Relaxed crystal structures

TlTa6Se8 (P-6), relaxed in r2SCAN:
{"group": "P-6", "cell": {"a": 10.166, "c": 3.447}, "sites": [["Tl", "1a", 0, 0, 0], ["Ta", "3j", 0.4844, 0.102, 0], ["Ta", "3k", 0.1019, 0.6135, 0.5], ["Se", "1c", "1/3", "2/3", 0], ["Se", "1f", "2/3", "1/3", 0.5], ["Se", "3j", 0.3439, 0.2812, 0], ["Se", "3k", 0.063, 0.3391, 0.5]]}

LiTlSe2 (I-42d), relaxed in r2SCAN:
{"group": "I-42d", "cell": {"a": 6.022, "c": 12.069}, "sites": [["Li", "4a", 0, 0, 0], ["Tl", "4b", 0, 0, 0.5], ["Se", "8d", 0.2324, 0.25, 0.125]]}

TlAgZn2Se4 (I-42m), relaxed in r2SCAN:
{"group": "I-42m", "cell": {"a": 5.876, "c": 11.945}, "sites": [["Ag", "2a", 0, 0, 0], ["Tl", "2b", 0, 0, 0.5], ["Zn", "4d", 0, 0.5, 0.25], ["Se", "8i", 0.2459, 0.2459, 0.1378]]}

TlAgZn2Se4 (I-42m), relaxed in r2SCANh:
{"group": "I-42m", "cell": {"a": 5.878, "c": 11.884}, "sites": [["Ag", "2a", 0, 0, 0], ["Tl", "2b", 0, 0, 0.5], ["Zn", "4d", 0, 0.5, 0.25], ["Se", "8i", 0.2474, 0.2474, 0.1374]]}

TlAgCd2Se4 (I-4), relaxed in r2SCAN:
{"group": "I-4", "cell": {"a": 6.138, "c": 12.334}, "sites": [["Cd", "2a", 0, 0, 0], ["Tl", "2b", 0, 0, 0.5], ["Cd", "2c", 0, 0.5, 0.25], ["Ag", "2d", 0, 0.5, 0.75], ["Se", "8g", 0.2493, 0.2472, 0.1271]]}

TlAgMgCdSe4 (I-4), relaxed in r2SCAN:
{"group": "I-4", "cell": {"a": 6.101, "c": 12.187}, "sites": [["Cd", "2a", 0, 0, 0], ["Tl", "2b", 0, 0, 0.5], ["Mg", "2c", 0, 0.5, 0.25], ["Ag", "2d", 0, 0.5, 0.75], ["Se", "8g", 0.2433, 0.2535, 0.1295]]}

TlAgMgCdSe4 (I-4), no spin, relaxed in r2SCAN:
{"group": "I-4", "cell": {"a": 6.074, "c": 12.306}, "sites": [["Mg", "2a", 0, 0, 0], ["Tl", "2b", 0, 0, 0.5], ["Cd", "2c", 0, 0.5, 0.25], ["Ag", "2d", 0, 0.5, 0.75], ["Se", "8g", 0.2433, 0.2421, 0.1243]]}

TlAgMgHgSe4 (I-4), relaxed in r2SCAN:
{"group": "I-4", "cell": {"a": 6.126, "c": 12.167}, "sites": [["Hg", "2a", 0, 0, 0], ["Tl", "2b", 0, 0, 0.5], ["Mg", "2c", 0, 0.5, 0.25], ["Ag", "2d", 0, 0.5, 0.75], ["Se", "8g", 0.2455, 0.2544, 0.1304]]}

TlAgMgCdSe4 (P-42c), no spin, relaxed in r2SCAN:
{"group": "P-42c", "cell": {"a": 6.098, "c": 12.202}, "sites": [["Cd", "2e", 0, 0, 0], ["Tl", "2f", 0.5, 0.5, 0], ["Mg", "2d", 0, 0.5, 0.25], ["Ag", "2b", 0.5, 0, 0.25], ["Se", "8n", 0.2425, 0.2526, 0.1294]]}

TlAgMgCdSe4 (P-42c), relaxed in r2SCAN:
{"group": "P-42c", "cell": {"a": 6.1, "c": 12.191}, "sites": [["Cd", "2e", 0, 0, 0], ["Tl", "2f", 0.5, 0.5, 0], ["Mg", "2d", 0, 0.5, 0.25], ["Ag", "2b", 0.5, 0, 0.25], ["Se", "8n", 0.2424, 0.2526, 0.1295]]}

TlScZr2Se6 (P-31m), relaxed in r2SCAN:
{"group": "P-31m", "cell": {"a": 6.654, "c": 8.077}, "sites": [["Sc", "1a", 0, 0, 0], ["Zr", "2c", "1/3", "2/3", 0], ["Tl", "1b", 0, 0, 0.5], ["Se", "6k", 0.3365, 0, 0.1913]]}

TlAgMgCdSe4 (Pc), relaxed in r2SCAN:
{"group": "Pn", "cell": {"a": 8.664, "b": 7.432, "c": 7.06, "beta": 89.96}, "sites": [["Tl", "2a", 0, 0.8271, 0], ["Ag", "2a", 0.4991, 0.8354, 0.0036], ["Mg", "2a", 0.2484, 0.3308, -0.0003], ["Cd", "2a", 0.7494, 0.3341, -0.0002], ["Se", "2a", -0.0057, 0.8267, 0.3803], ["Se", "2a", 0.5037, 0.8313, 0.3791], ["Se", "2a", 0.2457, 0.3317, 0.3655], ["Se", "2a", 0.7533, 0.3424, 0.3771]]}

TlAgMgCdSe4 (P3m1), relaxed in r2SCAN:
{"group": "P3m1", "cell": {"a": 4.279, "c": 13.76}, "sites": [["Tl", "1a", 0, 0, 0], ["Se", "1b", "1/3", "2/3", 0.2252], ["Cd", "1a", 0, 0, 0.2846], ["Ag", "1b", "1/3", "2/3", 0.4325], ["Se", "1a", 0, 0, 0.4979], ["Se", "1a", 0, 0, 0.6732], ["Mg", "1b", "1/3", "2/3", 0.7588], ["Se", "1c", "2/3", "1/3", 0.8657]]}

RbAgMgCdSe4 (P3m1), no spin, relaxed in r2SCAN:
{"group": "P3m1", "cell": {"a": 4.311, "c": 13.796}, "sites": [["Rb", "1a", 0, 0, 0], ["Se", "1b", "1/3", "2/3", 0.2053], ["Cd", "1a", 0, 0, 0.2749], ["Ag", "1b", "1/3", "2/3", 0.4274], ["Se", "1a", 0, 0, 0.4786], ["Se", "1a", 0, 0, 0.6553], ["Mg", "1b", "1/3", "2/3", 0.7486], ["Se", "1c", "2/3", "1/3", 0.843]]}

TlAgMgCdSe4 (P2221), relaxed in r2SCAN:
{"group": "P222_1", "cell": {"a": 6.118, "b": 12.122, "c": 6.119}, "sites": [["Tl", "2c", 0, 0.1264, 0.25], ["Ag", "2d", 0.5, 0.8701, 0.25], ["Mg", "2d", 0.5, 0.3772, 0.25], ["Cd", "2c", 0, 0.6214, 0.25], ["Se", "2a", 0.7399, 0, 0], ["Se", "2b", 0.7358, 0.5, 0], ["Se", "4e", 0.2573, 0.2563, 0.0032]]}
